Relaxed surfaces of Ce2Pd9Sb3 (Cmcm)

Miller indices refer to the conventional cell with roughly a = 13.8 Å, b = 8.0 Å, c = 9.3 Å. A slab's termination, or an adsorbate's site, needn't be the most stable one. Unless it was free, the lattice is the bulk crystal's, which may come from another functional.

A (001) slab (8 Ce, 36 Pd and 12 Sb atoms), relaxed in r2SCAN with the first 28 atoms held:
56
Lattice="8.0385 0 0 -3.9766 6.986 0 0 0 32.772" pbc="T T F"
Pd 2.752 0.012 12.469
Pd -1.351 2.398 12.469
Pd 2.707 4.656 13.012
Sb 4.168 2.244 13.279
Sb -0.112 4.732 13.279
Sb 4.059 6.981 13.279
Pd 1.349 2.32 13.545
Pd 5.407 4.578 14.088
Pd 1.304 6.964 14.088
Ce 2.558 0.12 15.624
Ce -1.161 2.282 15.624
Pd 3.357 3.08 15.615
Pd 1.016 4.441 15.615
Pd 3.459 5.949 15.618
Pd 5.411 4.579 17.148
Pd 1.302 6.968 17.148
Pd 1.344 2.312 17.687
Sb 4.156 2.244 17.958
Sb -0.106 4.722 17.958
Sb 4.056 6.976 17.958
Pd 2.706 4.654 18.229
Pd 6.677 2.387 18.767
Pd -1.229 6.984 18.767
Pd 0.591 1.016 20.297
Pd 3.034 2.525 20.3
Pd 0.693 3.886 20.3
Ce 5.211 4.683 20.292
Ce 1.492 6.846 20.292
Pd 5.385 0.086 8.156
Pd -2.589 4.723 8.156
Sb 0.018 0.032 8.473
Sb 4.097 2.382 8.504
Sb 0.043 4.738 8.505
Pd 1.371 2.357 8.603
Pd 2.752 4.733 8.972
Pd 2.769 0.006 9.338
Pd -1.364 2.409 9.336
Pd 0.556 0.957 10.9
Pd 3.041 2.486 10.933
Pd 0.657 3.872 10.933
Ce 5.253 4.698 10.961
Ce 1.484 6.889 10.962
Pd 2.742 0.035 21.813
Pd -1.326 2.401 21.813
Pd 2.685 4.618 22.346
Sb 4.201 2.247 22.618
Sb -0.125 4.763 22.618
Sb 4.034 6.937 22.623
Pd 1.316 2.263 22.994
Pd 5.443 4.555 23.541
Pd 1.266 6.984 23.542
Ce 2.558 0.145 24.838
Ce -1.139 2.295 24.838
Pd 3.357 3.081 24.897
Pd 1.017 4.441 24.897
Pd 3.477 5.979 24.956

A (001) slab (8 Ce, 36 Pd and 12 Sb atoms, net moment 0.1 μB), relaxed in r2SCAN with the first 30 atoms held:
56
Lattice="8.0385 0 0 -3.9766 6.986 0 0 0 34.2966" pbc="T T F"
Pd 2.752 0.012 12.469
Pd -1.351 2.398 12.469
Pd 2.707 4.656 13.012
Sb 4.168 2.244 13.279
Sb -0.112 4.732 13.279
Sb 4.059 6.981 13.279
Pd 1.349 2.32 13.545
Pd 5.407 4.578 14.088
Pd 1.304 6.964 14.088
Ce 2.558 0.12 15.624
Ce -1.161 2.282 15.624
Pd 3.357 3.08 15.615
Pd 1.016 4.441 15.615
Pd 3.459 5.949 15.618
Pd 5.411 4.579 17.148
Pd 1.302 6.968 17.148
Pd 1.344 2.312 17.687
Sb 4.156 2.244 17.958
Sb -0.106 4.722 17.958
Sb 4.056 6.976 17.958
Pd 2.706 4.654 18.229
Pd 6.677 2.387 18.767
Pd -1.229 6.984 18.767
Pd 0.591 1.016 20.297
Pd 3.034 2.525 20.3
Pd 0.693 3.886 20.3
Ce 5.211 4.683 20.292
Ce 1.492 6.846 20.292
Pd 2.746 0.002 21.827
Pd -1.357 2.388 21.827
Pd 5.365 0.043 8.213
Sb 0.013 0.004 8.544
Pd 1.374 2.357 8.614
Sb 4.11 2.367 8.552
Sb -0.032 4.718 8.553
Pd 2.781 4.708 9.005
Pd -1.364 2.422 9.297
Pd -1.254 6.975 9.344
Ce 5.281 4.688 10.839
Pd 0.56 0.974 10.93
Pd 3.03 2.487 10.953
Pd 0.668 3.864 10.952
Ce 1.477 6.862 10.981
Pd 2.674 4.657 22.326
Sb 7.997 0.009 22.647
Sb 4.151 2.246 22.643
Sb -0.072 4.728 22.617
Pd 1.335 2.275 23.063
Pd -2.623 4.65 23.274
Pd 5.281 0.008 23.503
Ce 2.568 0.072 24.891
Ce -1.218 2.394 24.939
Pd 3.384 3.155 24.926
Pd 0.965 4.504 24.953
Pd 3.484 5.986 24.982
Pd -2.495 4.504 26.044
